Relaxed structures: Fm-3m ScSe(100) on Pbcn CaNb2O6(110)

6 cells of ScSe(100) on 1 of CaNb2O6(110), with [001] along [001]; the film is strained by −1.9% and −4.5% in the plane and +1.0% along its normal. The learned potential PET-MAD placed the film on the substrate, for up to three pairs of terminations. DFT then relaxed up to 6 Å on each side of the interface, with the rest of the substrate held and the rest of the film rigid, and the same atoms of each slab alone.

The interface (16 Ca, 32 Nb, 96 O, 30 Sc and 30 Se atoms), relaxed in r2SCAN+rVV10:
204
Lattice="5.2063 0 0 0 16.0419 0 0 0 48" pbc="T T F"
O 2.836 6.628 6.749
O 4.968 14.653 6.755
O 2.115 3.981 7.714
O 0.492 12.005 7.71
O 2.981 1.198 7.752
Nb 3.407 5.324 7.816
O 4.828 9.22 7.754
Nb 4.403 13.344 7.82
Ca 1.301 7.726 8.077
Ca 1.301 15.747 8.079
O 0.021 5.855 8.319
O 2.584 13.878 8.325
O 4.548 3.49 8.864
O 3.265 11.512 8.861
Nb 3.544 1.841 9.289
Nb 4.265 9.862 9.29
O 2.513 5.886 9.388
O 0.092 13.904 9.392
Nb 0.984 4.408 9.455
Nb 1.621 12.429 9.456
O 5.121 0.772 9.574
O 2.688 8.793 9.573
O 1.928 2.832 10.117
O 0.677 10.855 10.115
O 2.49 0.375 10.307
O 0.11 8.398 10.312
O 0.508 5.133 11.042
Ca 3.946 6.64 11.037
O 2.099 13.151 11.044
Ca 3.863 14.661 11.036
Nb 1.017 1.117 11.345
Nb 1.586 9.139 11.345
O 4.535 2.263 11.516
O 3.275 10.287 11.513
O 2.115 7.614 12.106
O 0.489 15.632 12.105
O 3.11 4.738 12.204
O 4.7 12.759 12.205
O 1.956 2.015 12.785
O 0.647 10.036 12.785
Nb 3.644 3.204 12.937
Nb 4.165 11.225 12.937
O 4.716 7.201 13.126
O 3.093 15.222 13.126
Ca 1.302 5.694 13.348
Ca 1.302 13.715 13.348
O 5.147 3.885 13.93
O 2.663 11.906 13.93
O 4.56 1.45 14.262
O 3.25 9.47 14.262
O 2.544 3.606 14.658
Nb 4.165 7.821 14.705
O 0.059 11.627 14.658
Nb 3.644 15.842 14.705
Nb 1.041 2.435 14.943
Nb 1.562 10.456 14.943
O 2.663 6.651 14.99
O 5.147 14.672 14.99
O 1.956 0.786 15.386
O 0.647 8.807 15.386
O 0.059 6.372 15.717
O 2.544 14.393 15.717
Ca 3.905 4.563 16.3
Ca 3.905 12.584 16.3
O 0.49 3.055 16.522
O 2.113 11.076 16.522
Nb 1.562 7.053 16.711
Nb 1.041 15.074 16.711
O 4.56 0.221 16.863
O 3.25 8.241 16.863
O 3.093 2.668 17.533
O 2.113 5.537 17.472
O 4.716 10.689 17.533
O 0.49 13.558 17.472
O 0.647 7.985 18.142
O 1.956 16.006 18.142
Nb 3.644 1.152 18.294
Nb 4.165 9.173 18.294
O 4.716 5.15 18.483
O 3.093 13.171 18.483
Ca 1.302 3.642 18.705
Ca 1.302 11.663 18.705
O 5.147 1.833 19.288
O 2.663 9.854 19.288
O 3.25 7.419 19.62
O 4.56 15.44 19.62
O 2.544 1.555 20.015
O 0.059 9.576 20.015
Nb 4.165 5.77 20.062
Nb 3.644 13.791 20.062
Nb 1.041 0.384 20.3
O 2.663 4.599 20.347
Nb 1.562 8.405 20.3
O 5.147 12.62 20.347
O 0.647 6.756 20.743
O 1.956 14.777 20.743
O 0.059 4.321 21.075
O 2.544 12.342 21.075
Ca 3.905 2.512 21.657
Ca 3.905 10.533 21.657
O 0.49 1.004 21.879
O 2.113 9.025 21.879
Nb 1.562 5.002 22.069
Nb 1.041 13.023 22.069
O 3.25 6.19 22.22
O 4.56 14.211 22.22
O 2.155 3.497 22.82
O 0.448 11.517 22.82
O 3.103 0.616 22.85
O 4.707 8.637 22.85
O 0.702 5.969 23.529
O 1.902 13.989 23.529
Nb 4.165 7.129 23.64
Nb 3.646 15.15 23.64
Ca 1.397 1.608 24.023
O 4.838 3.069 24.045
Ca 1.207 9.628 24.022
O 2.973 11.09 24.046
O 2.7 7.905 24.655
O 5.111 15.925 24.655
O 3.326 5.434 24.953
O 4.485 13.455 24.953
O 0.092 7.56 25.357
O 2.514 15.58 25.357
Nb 4.214 3.783 25.569
Nb 1.582 6.346 25.56
Nb 3.598 11.803 25.57
Nb 1.023 14.366 25.559
O 2.719 2.577 25.692
O 5.094 10.599 25.691
O 0.79 4.757 26.148
O 1.815 12.777 26.15
Ca 4.056 0.578 26.72
Ca 3.757 8.599 26.721
O 5.143 2.564 27.035
O 2.671 10.585 27.036
O 2.246 6.925 27.214
O 0.36 14.946 27.214
Nb 1.918 3.02 27.592
O 3.385 4.416 27.632
Nb 0.69 11.042 27.591
O 4.429 12.437 27.633
O 2.437 1.209 28.075
O 0.173 9.23 28.074
Sc 2.501 5.854 28.908
Sc 0.107 13.876 28.908
Sc 4.848 3.53 28.968
Sc 2.966 11.551 28.969
Se 5.144 6.116 29.945
Se 2.671 14.137 29.945
Se 5.044 0.734 30.033
Sc 2.425 0.857 30.009
Se 2.773 8.756 30.032
Sc 0.185 8.878 30.007
Se 2.309 3.489 30.234
Se 0.301 11.511 30.234
Se 2.55 0.706 32.837
Sc 5.151 0.719 32.806
Se 5.13 3.394 32.834
Se 2.595 6.068 32.808
Sc 5.195 6.069 32.784
Se 0.061 8.726 32.836
Sc 2.667 8.74 32.806
Se 2.689 11.415 32.833
Se 0.017 14.089 32.808
Sc 2.623 14.09 32.785
Sc 2.525 3.379 32.901
Sc 0.087 11.399 32.9
Se 0.005 0.721 35.596
Sc 2.608 0.721 35.596
Sc 0.005 3.395 35.596
Se 2.608 3.395 35.596
Se 0.005 6.068 35.596
Sc 2.608 6.068 35.596
Sc 0.005 8.742 35.596
Se 2.608 8.742 35.596
Se 0.005 11.416 35.596
Sc 2.608 11.416 35.596
Sc 0.005 14.089 35.596
Se 2.608 14.089 35.596
Se 2.603 0.708 38.248
Se -0.001 3.381 38.248
Se 2.603 6.055 38.248
Se -0.001 8.729 38.248
Se 2.603 11.402 38.248
Se -0.001 14.076 38.248
Sc 0.001 0.707 38.486
Sc 2.604 3.381 38.486
Sc 0.001 6.055 38.486
Sc 2.604 8.728 38.486
Sc 0.001 11.402 38.486
Sc 2.604 14.076 38.486
Sc 2.6 0.714 40.83
Sc 5.203 3.388 40.83
Sc 2.6 6.061 40.83
Sc 5.203 8.735 40.83
Sc 2.6 11.409 40.83
Sc 5.203 14.082 40.83
Se 5.203 0.713 41.293
Se 2.599 3.386 41.293
Se 5.203 6.06 41.293
Se 2.599 8.734 41.293
Se 5.203 11.407 41.293
Se 2.599 14.081 41.293

The strained slab of Fm-3m ScSe(100) alone (30 Sc and 30 Se atoms), relaxed in r2SCAN+rVV10:
60
Lattice="5.2063 0 0 0 16.0419 0 0 0 25.6" pbc="T T F"
Se 0.013 0.748 6.769
Se 2.617 3.421 6.767
Se 0.014 6.096 6.768
Se 2.617 8.768 6.769
Se 0.014 11.443 6.766
Se 2.617 14.117 6.769
Sc 2.616 0.749 7.448
Sc 0.013 3.423 7.449
Sc 2.616 6.094 7.449
Sc 0.013 8.77 7.448
Sc 2.616 11.443 7.449
Sc 0.013 14.115 7.449
Sc 0.013 0.749 9.526
Sc 2.617 3.423 9.525
Sc 0.014 6.094 9.525
Sc 2.617 8.77 9.526
Sc 0.014 11.443 9.524
Sc 2.617 14.115 9.526
Se 2.617 0.749 10.117
Se 0.014 3.422 10.118
Se 2.617 6.096 10.118
Se 0.014 8.769 10.117
Se 2.617 11.443 10.118
Se 0.014 14.117 10.118
Se 0.012 0.753 12.815
Sc 2.615 0.753 12.815
Sc 0.012 3.427 12.815
Se 2.615 3.427 12.815
Se 0.012 6.1 12.815
Sc 2.615 6.1 12.815
Sc 0.012 8.774 12.815
Se 2.615 8.774 12.815
Se 0.012 11.448 12.815
Sc 2.615 11.448 12.815
Sc 0.012 14.121 12.815
Se 2.615 14.121 12.815
Se 2.61 0.74 15.468
Se 0.007 3.414 15.468
Se 2.61 6.087 15.468
Se 0.007 8.761 15.468
Se 2.61 11.435 15.468
Se 0.007 14.108 15.468
Sc 0.009 0.74 15.706
Sc 2.612 3.413 15.706
Sc 0.009 6.087 15.706
Sc 2.612 8.76 15.706
Sc 0.009 11.434 15.706
Sc 2.612 14.108 15.706
Sc 2.608 0.746 18.049
Sc 0.005 3.42 18.049
Sc 2.608 6.094 18.049
Sc 0.005 8.767 18.049
Sc 2.608 11.441 18.049
Sc 0.005 14.115 18.049
Se 0.004 0.745 18.512
Se 2.607 3.419 18.512
Se 0.004 6.092 18.512
Se 2.607 8.766 18.512
Se 0.004 11.44 18.512
Se 2.607 14.113 18.512
